Relaxed structures from a DFT study of the reaction SiH2Cl2(g) → SiHCl2* + H* (dissociative adsorption) at the two atoms of one dimer (bare Si and bare Si) on clean Si(001)-2×1, with one Sb atom in the nearest like top site that isn't bonded to the site

They can include metastable forms and reference structures, such as a clean host or a free molecule. Learned potentials proposed many of the starting structures, and made any amorphous part.

A slab (Cl2H34SbSi112, net moment 1 μB), relaxed in r2SCAN+rVV10 with the first 64 atoms held:
149
Lattice="15.3748 0 0 0 15.3748 0 0 0 27.5" pbc="T T F"
H 1.922 0.789 6
H 5.766 0.789 6
H 9.609 0.789 6
H 13.453 0.789 6
H 1.922 3.055 6
H 5.766 3.055 6
H 9.609 3.055 6
H 13.453 3.055 6
H 1.922 4.633 6
H 5.766 4.633 6
H 9.609 4.633 6
H 13.453 4.633 6
H 1.922 6.899 6
H 5.766 6.899 6
H 9.609 6.899 6
H 13.453 6.899 6
H 1.922 8.476 6
H 5.766 8.476 6
H 9.609 8.476 6
H 13.453 8.476 6
H 1.922 10.742 6
H 5.766 10.742 6
H 9.609 10.742 6
H 13.453 10.742 6
H 1.922 12.32 6
H 5.766 12.32 6
H 9.609 12.32 6
H 13.453 12.32 6
H 1.922 14.586 6
H 5.766 14.586 6
H 9.609 14.586 6
H 13.453 14.586 6
Si 1.922 1.922 6.968
Si 5.766 1.922 6.968
Si 9.609 1.922 6.968
Si 13.453 1.922 6.968
Si 1.922 5.766 6.968
Si 5.766 5.766 6.968
Si 9.609 5.766 6.968
Si 13.453 5.766 6.968
Si 1.922 9.609 6.968
Si 5.766 9.609 6.968
Si 9.609 9.609 6.968
Si 13.453 9.609 6.968
Si 1.922 13.453 6.968
Si 5.766 13.453 6.968
Si 9.609 13.453 6.968
Si 13.453 13.453 6.968
Si 0 1.922 8.327
Si 3.844 1.922 8.327
Si 7.687 1.922 8.327
Si 11.531 1.922 8.327
Si 0 5.766 8.327
Si 3.844 5.766 8.327
Si 7.687 5.766 8.327
Si 11.531 5.766 8.327
Si 0 9.609 8.327
Si 3.844 9.609 8.327
Si 7.687 9.609 8.327
Si 11.531 9.609 8.327
Si 0 13.453 8.327
Si 3.844 13.453 8.327
Si 7.687 13.453 8.327
Si 11.531 13.453 8.327
Si 7.674 -0.001 9.687
Si 11.584 0 9.69
Si 15.356 -0.001 9.685
Si 3.864 3.844 9.688
Si 7.634 3.845 9.686
Si 11.556 3.845 9.68
Si 15.314 3.844 9.682
Si 3.903 7.688 9.679
Si 7.672 7.688 9.685
Si 11.586 7.685 9.686
Si 15.357 7.688 9.683
Si 3.86 11.531 9.686
Si 7.623 11.531 9.682
Si 11.547 11.534 9.681
Si 15.31 11.532 9.679
Si 3.905 15.372 9.679
Si 1.952 0 10.939
Si 1.893 3.845 10.943
Si 9.594 3.853 10.941
Si 1.951 7.687 10.939
Si 1.889 11.532 10.939
Si 9.58 11.537 10.935
Si 9.631 0.008 10.966
Si 9.632 7.68 10.955
Si 5.746 3.846 11.144
Si 13.429 3.841 11.14
Si 5.789 7.691 11.132
Si 13.48 7.687 11.136
Si 5.737 11.528 11.143
Si 13.424 11.533 11.135
Si 5.791 15.365 11.134
Si 13.478 15.372 11.141
Si 1.924 1.921 12.267
Si 9.645 1.946 12.271
Si 1.92 5.768 12.272
Si 9.641 5.755 12.28
Si 1.915 9.61 12.264
Si 9.618 9.618 12.254
Si 9.603 13.448 12.28
Si 1.921 13.453 12.267
Si 5.753 1.912 12.536
Si 13.453 1.917 12.547
Si 5.756 5.777 12.547
Si 13.445 5.767 12.541
Si 13.448 9.613 12.537
Si 13.453 13.449 12.548
Si 5.768 9.605 12.55
Si 5.767 13.447 12.556
Si 7.802 1.927 13.741
Si 3.737 1.812 13.806
Si 11.426 1.85 13.794
Si 0.106 2.026 13.798
Si 0.094 5.651 13.795
Si 7.805 5.753 13.762
Si 3.734 5.88 13.811
Si 11.424 5.855 13.795
Si 3.732 9.506 13.796
Si 11.428 9.496 13.796
Si 0.094 9.72 13.794
Si 7.816 9.718 13.773
Si 0.105 13.344 13.803
Si 7.786 13.302 13.824
Si 11.426 13.537 13.806
Si 3.736 13.563 13.804
Si 2.856 3.845 14.539
Si 0.959 7.685 14.523
Si 2.847 11.535 14.533
Si 10.539 11.512 14.54
Si 8.711 15.308 14.523
Si 0.99 15.373 14.537
Si 8.705 7.734 14.628
Si 10.928 3.851 14.905
Si 10.92 0.002 15.217
Si 3.176 7.698 15.249
Si 3.215 -0.001 15.267
Si 0.63 3.841 15.255
Si 10.982 7.683 15.276
Si 0.625 11.528 15.26
Si 8.31 11.494 15.274
Sb 8.336 3.829 15.455
H 5.848 8.897 16.298
H 8.05 7.81 16.415
Si 6.738 8.089 17.145
Cl 5.936 6.264 17.513
Cl 7.228 9.049 18.854

A slab (Cl2H34SbSi112, net moment 1 μB), relaxed in r2SCAN+rVV10 with the first 64 atoms held:
149
Lattice="15.3748 0 0 0 15.3748 0 0 0 27.5" pbc="T T F"
H 1.922 0.789 6
H 5.766 0.789 6
H 9.609 0.789 6
H 13.453 0.789 6
H 1.922 3.055 6
H 5.766 3.055 6
H 9.609 3.055 6
H 13.453 3.055 6
H 1.922 4.633 6
H 5.766 4.633 6
H 9.609 4.633 6
H 13.453 4.633 6
H 1.922 6.899 6
H 5.766 6.899 6
H 9.609 6.899 6
H 13.453 6.899 6
H 1.922 8.476 6
H 5.766 8.476 6
H 9.609 8.476 6
H 13.453 8.476 6
H 1.922 10.742 6
H 5.766 10.742 6
H 9.609 10.742 6
H 13.453 10.742 6
H 1.922 12.32 6
H 5.766 12.32 6
H 9.609 12.32 6
H 13.453 12.32 6
H 1.922 14.586 6
H 5.766 14.586 6
H 9.609 14.586 6
H 13.453 14.586 6
Si 1.922 1.922 6.968
Si 5.766 1.922 6.968
Si 9.609 1.922 6.968
Si 13.453 1.922 6.968
Si 1.922 5.766 6.968
Si 5.766 5.766 6.968
Si 9.609 5.766 6.968
Si 13.453 5.766 6.968
Si 1.922 9.609 6.968
Si 5.766 9.609 6.968
Si 9.609 9.609 6.968
Si 13.453 9.609 6.968
Si 1.922 13.453 6.968
Si 5.766 13.453 6.968
Si 9.609 13.453 6.968
Si 13.453 13.453 6.968
Si 0 1.922 8.327
Si 3.844 1.922 8.327
Si 7.687 1.922 8.327
Si 11.531 1.922 8.327
Si 0 5.766 8.327
Si 3.844 5.766 8.327
Si 7.687 5.766 8.327
Si 11.531 5.766 8.327
Si 0 9.609 8.327
Si 3.844 9.609 8.327
Si 7.687 9.609 8.327
Si 11.531 9.609 8.327
Si 0 13.453 8.327
Si 3.844 13.453 8.327
Si 7.687 13.453 8.327
Si 11.531 13.453 8.327
Si 7.673 0 9.687
Si 11.585 0.001 9.689
Si 15.356 0 9.684
Si 3.864 3.844 9.686
Si 7.635 3.845 9.684
Si 11.559 3.843 9.677
Si 15.313 3.843 9.68
Si 3.903 7.69 9.68
Si 7.672 7.689 9.685
Si 11.586 7.687 9.686
Si 15.357 7.688 9.682
Si 3.86 11.53 9.688
Si 7.623 11.53 9.684
Si 11.543 11.532 9.684
Si 15.311 11.531 9.68
Si 3.905 15.372 9.679
Si 1.893 3.842 10.939
Si 9.598 3.847 10.934
Si 1.951 7.689 10.94
Si 1.889 11.528 10.942
Si 9.576 11.531 10.945
Si 1.952 15.373 10.939
Si 9.632 0.01 10.963
Si 9.632 7.686 10.955
Si 13.479 0 11.14
Si 5.746 3.845 11.141
Si 13.43 3.841 11.139
Si 5.79 7.697 11.134
Si 13.48 7.688 11.135
Si 5.737 11.526 11.148
Si 13.423 11.533 11.135
Si 5.792 15.364 11.135
Si 1.923 1.919 12.267
Si 9.643 1.948 12.272
Si 1.917 5.765 12.263
Si 9.653 5.752 12.261
Si 1.918 9.607 12.274
Si 9.607 9.613 12.276
Si 1.922 13.452 12.267
Si 9.607 13.452 12.275
Si 5.752 1.913 12.536
Si 13.452 1.918 12.548
Si 5.755 5.778 12.539
Si 13.445 5.766 12.537
Si 13.446 9.613 12.538
Si 13.454 13.451 12.546
Si 5.769 9.605 12.564
Si 5.767 13.448 12.557
Si 7.799 1.936 13.745
Si 7.818 5.762 13.728
Si 3.737 1.806 13.806
Si 11.424 1.854 13.798
Si 0.105 2.026 13.799
Si 0.094 5.651 13.79
Si 3.73 5.873 13.799
Si 11.426 5.857 13.79
Si 3.734 9.498 13.812
Si 11.43 9.498 13.801
Si 0.09 9.721 13.799
Si 7.807 9.723 13.813
Si 0.105 13.345 13.801
Si 7.792 13.315 13.817
Si 11.429 13.546 13.8
Si 3.735 13.556 13.804
Si 0.99 -0.001 14.537
Si 2.853 3.839 14.532
Si 0.955 7.685 14.521
Si 2.848 11.528 14.541
Si 10.546 11.52 14.534
Si 8.714 15.318 14.525
Si 8.71 7.731 14.632
Si 10.927 3.857 14.907
Si 10.924 0.005 15.221
Si 0.629 3.843 15.254
Si 3.171 7.682 15.251
Si 10.989 7.681 15.277
Si 0.622 11.53 15.262
Si 8.327 11.522 15.275
Si 3.215 15.368 15.267
Sb 8.33 3.855 15.444
H 5.829 6.598 16.29
H 8.047 7.636 16.417
Si 6.713 7.421 17.13
Cl 5.94 9.266 17.427
Cl 7.157 6.489 18.87

A slab (Cl2H34SbSi112, net moment 1 μB), relaxed in r2SCAN+rVV10 with the first 64 atoms held:
149
Lattice="15.3748 0 0 0 15.3748 0 0 0 27.5" pbc="T T F"
H 1.922 0.789 6
H 5.766 0.789 6
H 9.609 0.789 6
H 13.453 0.789 6
H 1.922 3.055 6
H 5.766 3.055 6
H 9.609 3.055 6
H 13.453 3.055 6
H 1.922 4.633 6
H 5.766 4.633 6
H 9.609 4.633 6
H 13.453 4.633 6
H 1.922 6.899 6
H 5.766 6.899 6
H 9.609 6.899 6
H 13.453 6.899 6
H 1.922 8.476 6
H 5.766 8.476 6
H 9.609 8.476 6
H 13.453 8.476 6
H 1.922 10.742 6
H 5.766 10.742 6
H 9.609 10.742 6
H 13.453 10.742 6
H 1.922 12.32 6
H 5.766 12.32 6
H 9.609 12.32 6
H 13.453 12.32 6
H 1.922 14.586 6
H 5.766 14.586 6
H 9.609 14.586 6
H 13.453 14.586 6
Si 1.922 1.922 6.968
Si 5.766 1.922 6.968
Si 9.609 1.922 6.968
Si 13.453 1.922 6.968
Si 1.922 5.766 6.968
Si 5.766 5.766 6.968
Si 9.609 5.766 6.968
Si 13.453 5.766 6.968
Si 1.922 9.609 6.968
Si 5.766 9.609 6.968
Si 9.609 9.609 6.968
Si 13.453 9.609 6.968
Si 1.922 13.453 6.968
Si 5.766 13.453 6.968
Si 9.609 13.453 6.968
Si 13.453 13.453 6.968
Si 0 1.922 8.327
Si 3.844 1.922 8.327
Si 7.687 1.922 8.327
Si 11.531 1.922 8.327
Si 0 5.766 8.327
Si 3.844 5.766 8.327
Si 7.687 5.766 8.327
Si 11.531 5.766 8.327
Si 0 9.609 8.327
Si 3.844 9.609 8.327
Si 7.687 9.609 8.327
Si 11.531 9.609 8.327
Si 0 13.453 8.327
Si 3.844 13.453 8.327
Si 7.687 13.453 8.327
Si 11.531 13.453 8.327
Si 7.674 -0.001 9.687
Si 11.584 0 9.69
Si 15.354 -0.001 9.685
Si 3.862 3.844 9.685
Si 7.636 3.845 9.685
Si 11.56 3.844 9.68
Si 15.312 3.843 9.682
Si 3.903 7.689 9.677
Si 7.673 7.689 9.684
Si 11.587 7.686 9.687
Si 15.355 7.688 9.684
Si 3.859 11.531 9.685
Si 7.625 11.53 9.682
Si 11.548 11.532 9.684
Si 15.31 11.531 9.681
Si 3.904 15.372 9.679
Si 1.95 -0.001 10.938
Si 1.893 3.844 10.941
Si 9.598 3.851 10.938
Si 1.951 7.688 10.938
Si 1.889 11.53 10.941
Si 9.581 11.533 10.94
Si 9.631 0.011 10.965
Si 9.632 7.683 10.955
Si 13.477 -0.001 11.143
Si 5.745 3.843 11.137
Si 13.431 3.843 11.145
Si 5.789 7.695 11.129
Si 13.479 7.687 11.14
Si 5.736 11.529 11.14
Si 13.425 11.528 11.14
Si 5.791 15.365 11.132
Si 1.923 1.92 12.266
Si 9.643 1.948 12.273
Si 1.922 5.767 12.266
Si 9.645 5.754 12.27
Si 1.922 9.608 12.268
Si 9.61 9.616 12.264
Si 9.603 13.45 12.276
Si 1.921 13.453 12.266
Si 5.752 1.913 12.533
Si 5.753 5.774 12.533
Si 13.447 5.769 12.549
Si 5.768 9.608 12.549
Si 13.449 9.608 12.548
Si 13.452 13.448 12.549
Si 13.45 1.918 12.551
Si 5.765 13.449 12.551
Si 7.798 1.936 13.744
Si 7.805 5.752 13.732
Si 3.737 1.81 13.803
Si 11.421 1.853 13.8
Si 0.105 2.026 13.799
Si 0.104 5.66 13.798
Si 11.42 5.845 13.796
Si 3.738 5.877 13.802
Si 3.74 9.501 13.802
Si 11.423 9.495 13.805
Si 0.104 9.712 13.802
Si 7.808 9.722 13.78
Si 0.106 13.345 13.803
Si 7.785 13.311 13.816
Si 11.425 13.537 13.803
Si 3.736 13.559 13.801
Si 0.992 -0.001 14.536
Si 2.859 3.844 14.532
Si 0.992 7.685 14.539
Si 2.855 11.529 14.535
Si 10.531 11.514 14.536
Si 8.706 15.315 14.523
Si 8.64 7.729 14.659
Si 10.922 3.85 14.922
Si 10.916 0 15.216
Si 0.635 3.843 15.251
Si 3.219 7.689 15.266
Si 10.941 7.673 15.258
Si 0.632 11.529 15.257
Si 8.304 11.508 15.271
Si 3.216 15.372 15.264
Sb 8.32 3.848 15.45
Cl 7.516 7.695 16.956
H 9.717 9.487 17.581
Si 9.103 8.312 18.209
H 9.955 7.139 18.434
Cl 8.197 8.848 19.952

A slab (Cl2H34SbSi112, net moment 1 μB), relaxed in r2SCAN+rVV10 with the first 64 atoms held:
149
Lattice="15.3748 0 0 0 15.3748 0 0 0 27.5" pbc="T T F"
H 1.922 0.789 6
H 5.766 0.789 6
H 9.609 0.789 6
H 13.453 0.789 6
H 1.922 3.055 6
H 5.766 3.055 6
H 9.609 3.055 6
H 13.453 3.055 6
H 1.922 4.633 6
H 5.766 4.633 6
H 9.609 4.633 6
H 13.453 4.633 6
H 1.922 6.899 6
H 5.766 6.899 6
H 9.609 6.899 6
H 13.453 6.899 6
H 1.922 8.476 6
H 5.766 8.476 6
H 9.609 8.476 6
H 13.453 8.476 6
H 1.922 10.742 6
H 5.766 10.742 6
H 9.609 10.742 6
H 13.453 10.742 6
H 1.922 12.32 6
H 5.766 12.32 6
H 9.609 12.32 6
H 13.453 12.32 6
H 1.922 14.586 6
H 5.766 14.586 6
H 9.609 14.586 6
H 13.453 14.586 6
Si 1.922 1.922 6.968
Si 5.766 1.922 6.968
Si 9.609 1.922 6.968
Si 13.453 1.922 6.968
Si 1.922 5.766 6.968
Si 5.766 5.766 6.968
Si 9.609 5.766 6.968
Si 13.453 5.766 6.968
Si 1.922 9.609 6.968
Si 5.766 9.609 6.968
Si 9.609 9.609 6.968
Si 13.453 9.609 6.968
Si 1.922 13.453 6.968
Si 5.766 13.453 6.968
Si 9.609 13.453 6.968
Si 13.453 13.453 6.968
Si 0 1.922 8.327
Si 3.844 1.922 8.327
Si 7.687 1.922 8.327
Si 11.531 1.922 8.327
Si 0 5.766 8.327
Si 3.844 5.766 8.327
Si 7.687 5.766 8.327
Si 11.531 5.766 8.327
Si 0 9.609 8.327
Si 3.844 9.609 8.327
Si 7.687 9.609 8.327
Si 11.531 9.609 8.327
Si 0 13.453 8.327
Si 3.844 13.453 8.327
Si 7.687 13.453 8.327
Si 11.531 13.453 8.327
Si 3.899 0 9.677
Si 7.671 0.002 9.69
Si 11.568 0.001 9.698
Si 15.349 0 9.688
Si 3.869 3.843 9.685
Si 7.64 3.844 9.687
Si 11.56 3.845 9.677
Si 15.325 3.844 9.674
Si 3.895 7.688 9.673
Si 7.659 7.686 9.678
Si 11.577 7.686 9.685
Si 15.354 7.688 9.684
Si 3.867 11.531 9.686
Si 7.644 11.531 9.692
Si 11.551 11.531 9.685
Si 15.32 11.531 9.677
Si 1.947 -0.001 10.939
Si 1.9 3.841 10.938
Si 9.604 3.844 10.943
Si 1.948 7.687 10.939
Si 9.616 7.679 10.945
Si 1.897 11.529 10.939
Si 9.617 0.007 10.987
Si 9.6 11.532 10.966
Si 5.782 0 11.131
Si 13.467 0 11.145
Si 5.747 3.845 11.142
Si 13.443 3.845 11.123
Si 5.776 7.687 11.123
Si 13.471 7.69 11.133
Si 5.747 11.53 11.142
Si 13.437 11.531 11.129
Si 1.924 1.921 12.266
Si 9.613 1.948 12.291
Si 1.922 5.762 12.262
Si 9.601 5.754 12.258
Si 1.92 9.609 12.267
Si 9.606 9.598 12.261
Si 9.608 13.449 12.304
Si 1.92 13.451 12.265
Si 5.752 1.919 12.543
Si 13.471 1.932 12.539
Si 5.752 5.775 12.54
Si 13.469 5.764 12.529
Si 5.749 9.601 12.538
Si 13.467 9.611 12.538
Si 13.469 13.445 12.546
Si 5.746 13.456 12.544
Si 7.798 5.782 13.749
Si 11.424 5.764 13.737
Si 3.734 1.814 13.805
Si 7.79 1.94 13.763
Si 0.112 2.037 13.803
Si 11.444 1.953 13.783
Si 0.111 5.66 13.793
Si 3.731 5.88 13.802
Si 3.731 9.496 13.804
Si 7.79 9.595 13.757
Si 11.425 9.597 13.755
Si 0.108 9.718 13.801
Si 0.112 13.341 13.805
Si 7.768 13.437 13.792
Si 11.445 13.443 13.792
Si 3.728 13.563 13.803
Si 0.986 0.002 14.536
Si 2.852 3.848 14.534
Si 0.983 7.689 14.539
Si 2.851 11.528 14.535
Si 8.451 0.003 14.866
Si 10.768 0.011 14.881
Si 8.437 11.511 14.913
Si 10.764 11.514 14.908
Si 10.861 3.87 14.983
Si 8.39 7.689 14.98
Si 10.794 7.676 14.95
Si 3.208 0.001 15.265
Si 0.628 3.853 15.262
Si 3.21 7.687 15.273
Si 0.629 11.526 15.266
Sb 8.241 3.866 15.455
H 7.871 7.67 16.379
Cl 13.757 7.342 16.92
Si 11.711 7.604 17.085
H 11.224 6.502 17.943
Cl 11.355 9.361 18.087

A slab (Cl2H34SbSi112, net moment 1 μB), relaxed in r2SCAN+rVV10 with the first 64 atoms held:
149
Lattice="15.3748 0 0 0 15.3748 0 0 0 27.5" pbc="T T F"
H 1.922 0.789 6
H 5.766 0.789 6
H 9.609 0.789 6
H 13.453 0.789 6
H 1.922 3.055 6
H 5.766 3.055 6
H 9.609 3.055 6
H 13.453 3.055 6
H 1.922 4.633 6
H 5.766 4.633 6
H 9.609 4.633 6
H 13.453 4.633 6
H 1.922 6.899 6
H 5.766 6.899 6
H 9.609 6.899 6
H 13.453 6.899 6
H 1.922 8.476 6
H 5.766 8.476 6
H 9.609 8.476 6
H 13.453 8.476 6
H 1.922 10.742 6
H 5.766 10.742 6
H 9.609 10.742 6
H 13.453 10.742 6
H 1.922 12.32 6
H 5.766 12.32 6
H 9.609 12.32 6
H 13.453 12.32 6
H 1.922 14.586 6
H 5.766 14.586 6
H 9.609 14.586 6
H 13.453 14.586 6
Si 1.922 1.922 6.968
Si 5.766 1.922 6.968
Si 9.609 1.922 6.968
Si 13.453 1.922 6.968
Si 1.922 5.766 6.968
Si 5.766 5.766 6.968
Si 9.609 5.766 6.968
Si 13.453 5.766 6.968
Si 1.922 9.609 6.968
Si 5.766 9.609 6.968
Si 9.609 9.609 6.968
Si 13.453 9.609 6.968
Si 1.922 13.453 6.968
Si 5.766 13.453 6.968
Si 9.609 13.453 6.968
Si 13.453 13.453 6.968
Si 0 1.922 8.327
Si 3.844 1.922 8.327
Si 7.687 1.922 8.327
Si 11.531 1.922 8.327
Si 0 5.766 8.327
Si 3.844 5.766 8.327
Si 7.687 5.766 8.327
Si 11.531 5.766 8.327
Si 0 9.609 8.327
Si 3.844 9.609 8.327
Si 7.687 9.609 8.327
Si 11.531 9.609 8.327
Si 0 13.453 8.327
Si 3.844 13.453 8.327
Si 7.687 13.453 8.327
Si 11.531 13.453 8.327
Si 11.586 0 9.691
Si 15.354 -0.001 9.688
Si 3.866 3.843 9.685
Si 7.637 3.845 9.687
Si 11.559 3.844 9.681
Si 15.318 3.842 9.68
Si 3.902 7.689 9.678
Si 7.66 7.686 9.68
Si 11.58 7.685 9.685
Si 15.358 7.688 9.683
Si 3.862 11.531 9.686
Si 7.624 11.532 9.684
Si 11.546 11.533 9.684
Si 15.316 11.534 9.678
Si 3.904 15.372 9.679
Si 7.677 15.373 9.691
Si 1.951 -0.001 10.94
Si 1.897 3.841 10.939
Si 9.599 3.852 10.944
Si 1.951 7.689 10.94
Si 9.619 7.675 10.944
Si 1.892 11.532 10.94
Si 9.58 11.534 10.944
Si 9.638 0.005 10.972
Si 13.476 0 11.148
Si 5.746 3.845 11.141
Si 13.435 3.838 11.137
Si 5.783 7.694 11.136
Si 13.475 7.688 11.129
Si 5.737 11.527 11.145
Si 13.43 11.542 11.129
Si 5.79 15.363 11.134
Si 9.563 9.604 12.242
Si 1.922 1.92 12.268
Si 9.645 1.947 12.277
Si 1.924 5.763 12.262
Si 9.607 5.757 12.273
Si 1.92 9.611 12.267
Si 9.608 13.445 12.295
Si 1.92 13.453 12.267
Si 5.749 1.911 12.532
Si 5.756 5.772 12.544
Si 13.47 5.767 12.532
Si 13.472 9.618 12.521
Si 13.451 1.921 12.557
Si 5.768 9.61 12.557
Si 5.765 13.448 12.556
Si 13.452 13.45 12.558
Si 7.795 1.927 13.741
Si 11.419 9.595 13.711
Si 3.734 1.811 13.806
Si 11.421 1.856 13.809
Si 0.107 2.032 13.804
Si 0.114 5.659 13.793
Si 7.801 5.783 13.76
Si 11.433 5.769 13.755
Si 3.733 5.879 13.803
Si 3.734 9.501 13.803
Si 0.106 9.72 13.801
Si 7.808 9.685 13.794
Si 0.108 13.344 13.806
Si 7.783 13.31 13.83
Si 3.733 13.556 13.805
Si 11.432 13.552 13.834
Si 0.989 0.001 14.54
Si 2.854 3.846 14.534
Si 0.982 7.69 14.537
Si 2.846 11.527 14.539
Si 8.711 15.312 14.528
Si 10.492 11.553 14.574
Si 10.769 7.699 14.94
Si 10.889 3.835 14.953
Si 8.363 7.723 14.966
Si 10.92 0.015 15.241
Si 0.629 3.849 15.26
Si 3.209 7.69 15.269
Si 0.621 11.528 15.268
Si 8.266 11.494 15.278
Si 3.213 15.371 15.264
Sb 8.281 3.841 15.449
H 7.871 7.691 16.376
Cl 13.75 7.388 16.904
Si 11.752 7.906 17.04
Cl 11.63 9.873 17.642
H 11.187 7.087 18.133

A slab (Cl2H34SbSi112, net moment 1 μB), relaxed in r2SCAN+rVV10 with the first 64 atoms held:
149
Lattice="15.3748 0 0 0 15.3748 0 0 0 27.5" pbc="T T F"
H 1.922 0.789 6
H 5.766 0.789 6
H 9.609 0.789 6
H 13.453 0.789 6
H 1.922 3.055 6
H 5.766 3.055 6
H 9.609 3.055 6
H 13.453 3.055 6
H 1.922 4.633 6
H 5.766 4.633 6
H 9.609 4.633 6
H 13.453 4.633 6
H 1.922 6.899 6
H 5.766 6.899 6
H 9.609 6.899 6
H 13.453 6.899 6
H 1.922 8.476 6
H 5.766 8.476 6
H 9.609 8.476 6
H 13.453 8.476 6
H 1.922 10.742 6
H 5.766 10.742 6
H 9.609 10.742 6
H 13.453 10.742 6
H 1.922 12.32 6
H 5.766 12.32 6
H 9.609 12.32 6
H 13.453 12.32 6
H 1.922 14.586 6
H 5.766 14.586 6
H 9.609 14.586 6
H 13.453 14.586 6
Si 1.922 1.922 6.968
Si 5.766 1.922 6.968
Si 9.609 1.922 6.968
Si 13.453 1.922 6.968
Si 1.922 5.766 6.968
Si 5.766 5.766 6.968
Si 9.609 5.766 6.968
Si 13.453 5.766 6.968
Si 1.922 9.609 6.968
Si 5.766 9.609 6.968
Si 9.609 9.609 6.968
Si 13.453 9.609 6.968
Si 1.922 13.453 6.968
Si 5.766 13.453 6.968
Si 9.609 13.453 6.968
Si 13.453 13.453 6.968
Si 0 1.922 8.327
Si 3.844 1.922 8.327
Si 7.687 1.922 8.327
Si 11.531 1.922 8.327
Si 0 5.766 8.327
Si 3.844 5.766 8.327
Si 7.687 5.766 8.327
Si 11.531 5.766 8.327
Si 0 9.609 8.327
Si 3.844 9.609 8.327
Si 7.687 9.609 8.327
Si 11.531 9.609 8.327
Si 0 13.453 8.327
Si 3.844 13.453 8.327
Si 7.687 13.453 8.327
Si 11.531 13.453 8.327
Si 7.671 0.001 9.691
Si 11.572 0.002 9.696
Si 15.352 0 9.688
Si 3.867 3.843 9.684
Si 7.64 3.844 9.69
Si 11.557 3.845 9.68
Si 15.321 3.844 9.677
Si 3.901 7.689 9.677
Si 7.661 7.687 9.681
Si 11.579 7.685 9.685
Si 15.356 7.688 9.684
Si 3.866 11.531 9.684
Si 7.632 11.53 9.686
Si 11.551 11.53 9.679
Si 15.322 11.531 9.675
Si 3.904 15.373 9.681
Si 1.898 3.841 10.938
Si 1.95 7.686 10.939
Si 9.621 7.674 10.947
Si 1.897 11.53 10.938
Si 9.593 11.528 10.945
Si 1.949 15.373 10.94
Si 9.622 0.014 10.982
Si 9.604 3.844 10.951
Si 13.468 0.003 11.144
Si 5.745 3.845 11.141
Si 13.438 3.846 11.129
Si 5.781 7.695 11.134
Si 13.472 7.687 11.133
Si 5.74 11.53 11.143
Si 13.435 11.532 11.12
Si 5.787 15.368 11.141
Si 1.921 1.92 12.267
Si 9.607 1.946 12.302
Si 1.92 5.761 12.264
Si 9.599 5.754 12.268
Si 1.921 9.609 12.264
Si 9.569 9.601 12.253
Si 9.574 13.445 12.279
Si 1.923 13.45 12.265
Si 5.75 1.919 12.543
Si 13.466 1.93 12.545
Si 5.751 5.774 12.538
Si 13.464 5.767 12.537
Si 13.47 9.617 12.528
Si 13.471 13.442 12.537
Si 5.766 9.611 12.552
Si 5.765 13.446 12.558
Si 11.425 9.583 13.742
Si 3.731 1.815 13.804
Si 7.781 1.939 13.772
Si 0.11 2.037 13.805
Si 11.439 1.95 13.792
Si 0.109 5.659 13.796
Si 7.792 5.788 13.753
Si 11.419 5.772 13.752
Si 3.731 5.88 13.803
Si 3.734 9.503 13.8
Si 0.11 9.719 13.799
Si 7.802 9.679 13.793
Si 0.113 13.34 13.803
Si 7.791 13.342 13.812
Si 11.439 13.473 13.776
Si 3.733 13.56 13.803
Si 0.986 0.002 14.536
Si 2.85 3.849 14.535
Si 0.985 7.688 14.538
Si 2.845 11.531 14.536
Si 10.441 11.526 14.556
Si 8.423 15.342 14.827
Si 10.73 0.014 14.892
Si 10.855 3.87 14.989
Si 8.348 7.72 14.964
Si 10.75 7.688 14.951
Si 3.209 0 15.262
Si 0.627 3.852 15.265
Si 3.21 7.693 15.268
Si 0.622 11.527 15.266
Si 8.233 11.506 15.252
Sb 8.241 3.869 15.462
H 7.85 7.685 16.371
Cl 13.71 7.31 16.912
Si 11.679 7.66 17.081
H 11.529 8.899 17.874
Cl 10.845 6.126 18.164
